Relaxed structures: Fm-3m Al(111) on P-31m PbSb2O6(10-11)

16 cells of Al(111) on 3 of PbSb2O6(10-11), with [2-31] along [2-1-1-3]; the film is strained by +2.1% and +0.5% in the plane and −0.8% along its normal. The learned potential PET-MAD placed the film on the substrate, for up to three pairs of terminations. DFT then relaxed up to 6 Å on each side of the interface, with the rest of the substrate held and the rest of the film rigid, and the same atoms of each slab alone.

The interface (Al96O108Pb18Sb36), relaxed in r2SCAN+rVV10:
258
Lattice="2.6566 7.0566 0 -13.2832 7.0566 0 0 0 48" pbc="T T F"
O -1.534 2.981 7.256
O -8.436 7.301 7.346
O -3.123 7.301 7.346
O 2.191 7.301 7.346
O -9.504 10.037 7.256
O -4.191 10.037 7.256
O -4.271 3.649 7.945
O 1.042 3.649 7.945
O -6.927 10.706 7.945
Sb -0.001 1.946 7.971
Sb -7.971 9.003 7.971
Sb -2.657 9.003 7.971
Pb -10.367 6.233 8.291
Pb -5.054 6.233 8.291
Pb 0.26 6.233 8.291
O -11.518 8.4 8.729
O -6.205 8.4 8.729
O -0.892 8.4 8.729
Sb -2.603 3.119 8.896
Sb -10.573 10.176 8.896
Sb -5.26 10.176 8.896
O -7.32 4.975 9.336
O -2.007 4.975 9.336
O -9.977 12.031 9.336
O -1 2.139 9.648
O -8.97 9.196 9.648
O -3.656 9.196 9.648
O -9.631 6.104 10.639
O -4.318 6.104 10.639
O 0.995 6.104 10.639
O -3.32 3.312 10.768
O -11.29 10.369 10.768
O -5.976 10.369 10.768
Sb -7.963 5.131 11.217
Sb -2.65 5.131 11.217
Sb -10.62 12.188 11.217
O -12.286 6.834 11.53
O -6.972 6.834 11.53
O -1.659 6.834 11.53
Pb 0.033 2.14 11.872
Pb -7.937 9.197 11.872
Pb -2.624 9.197 11.872
O -6.321 4.439 12.12
O -1.008 4.439 12.12
O -8.978 11.496 12.12
Sb -10.627 6.14 12.401
Sb -5.313 6.14 12.401
Sb 0 6.14 12.401
O -9.986 7.979 12.842
O -4.672 7.979 12.842
O 0.641 7.979 12.842
O -8.978 5.163 12.961
O -3.664 5.163 12.961
O 1.649 5.163 12.961
O -12.275 9.117 14.166
O -6.962 9.117 14.166
O -1.649 9.117 14.166
O -11.267 6.301 14.285
O -5.954 6.301 14.285
O -0.641 6.301 14.285
Sb -10.627 8.14 14.726
Sb -5.313 8.14 14.726
Sb 0 8.14 14.726
O -1.649 2.784 15.007
O -9.619 9.841 15.007
O -4.305 9.841 15.007
Pb -7.97 5.112 15.308
Pb -2.657 5.112 15.308
Pb -10.627 12.168 15.308
O -8.978 7.439 15.608
O -3.664 7.439 15.608
O 1.649 7.439 15.608
Sb 0 2.084 15.889
Sb -7.97 9.14 15.889
Sb -2.657 9.14 15.889
O -4.672 3.923 16.331
O 0.641 3.923 16.331
O -7.329 10.979 16.331
O -11.634 8.163 16.45
O -6.321 8.163 16.45
O -1.008 8.163 16.45
O -6.962 5.061 17.654
O -1.649 5.061 17.654
O -9.619 12.117 17.654
O -0.641 2.245 17.773
O -8.611 9.302 17.773
O -3.297 9.302 17.773
Sb -5.313 4.084 18.215
Sb 0 4.084 18.215
Sb -7.97 11.14 18.215
O -9.619 5.785 18.496
O -4.305 5.785 18.496
O 1.008 5.785 18.496
Pb -10.627 8.112 18.796
Pb -5.313 8.112 18.796
Pb 0 8.112 18.796
O -3.664 3.383 19.097
O -11.634 10.44 19.097
O -6.321 10.44 19.097
Sb -7.97 5.084 19.378
Sb -2.657 5.084 19.378
Sb -10.627 12.141 19.378
O -12.642 6.923 19.819
O -7.329 6.923 19.819
O -2.016 6.923 19.819
O -6.321 4.107 19.939
O -1.008 4.107 19.939
O -8.978 11.164 19.939
O -1.649 1.005 21.143
O -9.619 8.061 21.143
O -4.305 8.061 21.143
O -8.611 5.245 21.262
O -3.297 5.245 21.262
O -11.267 12.302 21.262
Sb 0 0.028 21.703
Sb -7.97 7.084 21.703
Sb -2.657 7.084 21.703
O -1.662 8.779 21.94
O -12.303 8.798 21.983
O -6.971 8.785 21.987
Pb -5.301 4.034 22.291
Pb -8.011 11.124 22.322
Pb -0.003 4.056 22.368
O -11.615 6.428 22.593
O -6.318 6.389 22.588
O -1.011 6.381 22.563
Sb -0.012 8.084 22.822
Sb -10.643 8.149 22.877
Sb -5.32 8.09 22.859
O -2.1 2.88 23.217
O -4.692 9.907 23.301
O -10.078 10.005 23.267
O 1.637 7.122 23.433
O -3.644 7.14 23.454
O -8.957 7.185 23.457
O -4.339 3.964 24.626
O -6.985 11.019 24.62
O -0.715 8.236 24.666
O 0.916 4.079 24.758
O -5.971 8.232 24.759
O -11.229 8.321 24.785
Sb -2.666 3.042 25.123
Sb -5.326 10.126 25.184
Sb -10.68 10.206 25.199
O -9.71 11.91 25.303
O -7.081 4.818 25.392
O -1.78 4.808 25.371
Pb -2.542 7.17 25.667
Pb -7.995 7.264 25.659
O -0.989 2.326 25.799
Pb 2.518 7.126 25.776
O -3.625 9.496 26.003
O -8.962 9.572 26.013
Sb -5.371 4.21 26.361
Sb -8.03 11.357 26.352
Sb -0.156 4.195 26.496
O 0.581 6.104 26.825
O -3.552 2.785 26.884
O -6.248 10.005 26.935
O -11.548 10.28 27.02
O -8.213 5.893 28.424
Al -3.131 2.099 28.528
O -3.677 6.165 28.494
Al 0.581 6.445 28.601
Al -6.022 9.632 28.699
Al -11.455 10.489 28.844
Al -0.281 1.342 29.231
Al -1.038 4.011 29.224
Al -2.088 6.853 29.185
Al -7.884 7.54 29.24
Al -9.864 12.819 29.241
Al -6.919 4.872 29.283
Al -9.753 5.33 29.308
Al -5.062 7.153 29.267
Al -10.755 7.902 29.334
Al -3.241 9.452 29.324
Al -8.788 10.14 29.294
Al -4.015 4.559 29.381
Al 1.773 5.148 31.381
Al 0.807 7.784 31.436
Al 0.042 2.954 31.497
Al -2.773 3.36 31.495
Al -0.977 5.629 31.457
Al -6.607 6.481 31.53
Al -12.327 7.367 31.527
Al -1.94 8.274 31.516
Al -4.789 8.693 31.522
Al -7.575 9.126 31.541
Al -10.455 9.604 31.504
Al -5.783 11.298 31.501
Al -5.614 3.849 31.587
Al -3.777 6.06 31.639
Al -9.444 6.954 31.56
Al -8.626 11.775 31.552
Al -1.511 2.377 33.831
Al -4.334 2.818 33.831
Al 0.316 4.582 33.831
Al -2.507 5.023 33.831
Al -5.33 5.464 33.831
Al -8.152 5.905 33.831
Al -10.975 6.346 33.831
Al 2.142 6.787 33.831
Al -0.681 7.228 33.831
Al -3.503 7.669 33.831
Al -6.326 8.11 33.831
Al -9.149 8.551 33.831
Al -11.971 8.992 33.831
Al -4.5 10.315 33.831
Al -7.322 10.756 33.831
Al -10.145 11.197 33.831
Al -0.238 1.347 36.108
Al -3.061 1.788 36.108
Al -1.234 3.994 36.108
Al -4.057 4.435 36.108
Al -6.88 4.876 36.108
Al -9.702 5.317 36.108
Al 0.592 6.199 36.108
Al -2.23 6.64 36.108
Al -5.053 7.081 36.108
Al -7.876 7.522 36.108
Al -10.698 7.963 36.108
Al -3.227 9.286 36.108
Al -6.049 9.727 36.108
Al -8.872 10.168 36.108
Al -11.695 10.609 36.108
Al -9.868 12.815 36.108
Al 0.05 2.964 38.381
Al -2.773 3.405 38.381
Al -5.596 3.846 38.381
Al 1.876 5.169 38.381
Al -0.946 5.61 38.381
Al -3.769 6.051 38.381
Al -6.592 6.492 38.381
Al -9.414 6.933 38.381
Al -12.237 7.374 38.381
Al 0.88 7.815 38.381
Al -1.943 8.256 38.381
Al -4.765 8.697 38.381
Al -7.588 9.138 38.381
Al -10.411 9.579 38.381
Al -5.762 11.343 38.381
Al -8.584 11.784 38.381
Al -1.5 2.373 40.681
Al -4.323 2.814 40.681
Al 0.326 4.579 40.681
Al -2.496 5.02 40.681
Al -5.319 5.461 40.681
Al -8.142 5.902 40.681
Al -10.964 6.343 40.681
Al 2.153 6.784 40.681
Al -0.67 7.225 40.681
Al -3.493 7.666 40.681
Al -6.315 8.107 40.681
Al -9.138 8.548 40.681
Al -11.961 8.989 40.681
Al -4.489 10.312 40.681
Al -7.311 10.753 40.681
Al -10.134 11.194 40.681

The strained slab of Fm-3m Al(111) alone (Al96), relaxed in r2SCAN+rVV10:
96
Lattice="2.6566 7.0566 0 -13.2832 7.0566 0 0 0 25.6" pbc="T T F"
Al -0.305 1.29 7.036
Al -3.128 1.731 7.036
Al -1.302 3.937 7.036
Al -4.124 4.378 7.036
Al -6.947 4.819 7.036
Al -9.77 5.26 7.036
Al 0.525 6.142 7.036
Al -2.298 6.583 7.036
Al -5.121 7.024 7.036
Al -7.943 7.465 7.036
Al -10.766 7.906 7.036
Al -3.294 9.229 7.036
Al -6.117 9.67 7.036
Al -8.94 10.111 7.036
Al -11.762 10.552 7.036
Al -9.936 12.757 7.036
Al -0.011 2.919 9.336
Al -2.834 3.361 9.336
Al -5.657 3.801 9.336
Al 1.815 5.125 9.336
Al -1.008 5.566 9.336
Al -3.83 6.007 9.336
Al -6.653 6.448 9.336
Al -9.476 6.889 9.336
Al -12.298 7.33 9.336
Al 0.819 7.771 9.336
Al -2.004 8.212 9.336
Al -4.827 8.653 9.336
Al -7.649 9.094 9.336
Al -10.472 9.535 9.336
Al -5.823 11.299 9.336
Al -8.645 11.74 9.336
Al -1.559 2.33 11.662
Al -4.382 2.771 11.662
Al 0.267 4.536 11.662
Al -2.556 4.977 11.662
Al -5.378 5.418 11.662
Al -8.201 5.859 11.662
Al -11.024 6.3 11.662
Al 2.093 6.741 11.662
Al -0.729 7.182 11.662
Al -3.552 7.623 11.662
Al -6.375 8.064 11.662
Al -9.197 8.505 11.662
Al -12.02 8.946 11.662
Al -4.548 10.269 11.662
Al -7.371 10.71 11.662
Al -10.194 11.151 11.662
Al -0.287 1.301 13.939
Al -3.109 1.742 13.939
Al -1.283 3.947 13.939
Al -4.106 4.388 13.939
Al -6.928 4.83 13.939
Al -9.751 5.271 13.939
Al 0.544 6.153 13.939
Al -2.279 6.594 13.939
Al -5.102 7.035 13.939
Al -7.924 7.476 13.939
Al -10.747 7.917 13.939
Al -3.275 9.24 13.939
Al -6.098 9.681 13.939
Al -8.921 10.122 13.939
Al -11.743 10.563 13.939
Al -9.917 12.768 13.939
Al 0.001 2.917 16.212
Al -2.821 3.358 16.212
Al -5.644 3.8 16.212
Al 1.828 5.123 16.212
Al -0.995 5.564 16.212
Al -3.818 6.005 16.212
Al -6.64 6.446 16.212
Al -9.463 6.887 16.212
Al -12.286 7.328 16.212
Al 0.831 7.769 16.212
Al -1.991 8.21 16.212
Al -4.814 8.651 16.212
Al -7.637 9.092 16.212
Al -10.459 9.533 16.212
Al -5.81 11.297 16.212
Al -8.633 11.738 16.212
Al -1.549 2.327 18.512
Al -4.371 2.768 18.512
Al 0.278 4.532 18.512
Al -2.545 4.973 18.512
Al -5.368 5.414 18.512
Al -8.19 5.855 18.512
Al -11.013 6.296 18.512
Al 2.104 6.737 18.512
Al -0.718 7.179 18.512
Al -3.541 7.62 18.512
Al -6.364 8.061 18.512
Al -9.187 8.502 18.512
Al -12.009 8.943 18.512
Al -4.537 10.266 18.512
Al -7.36 10.707 18.512
Al -10.183 11.148 18.512
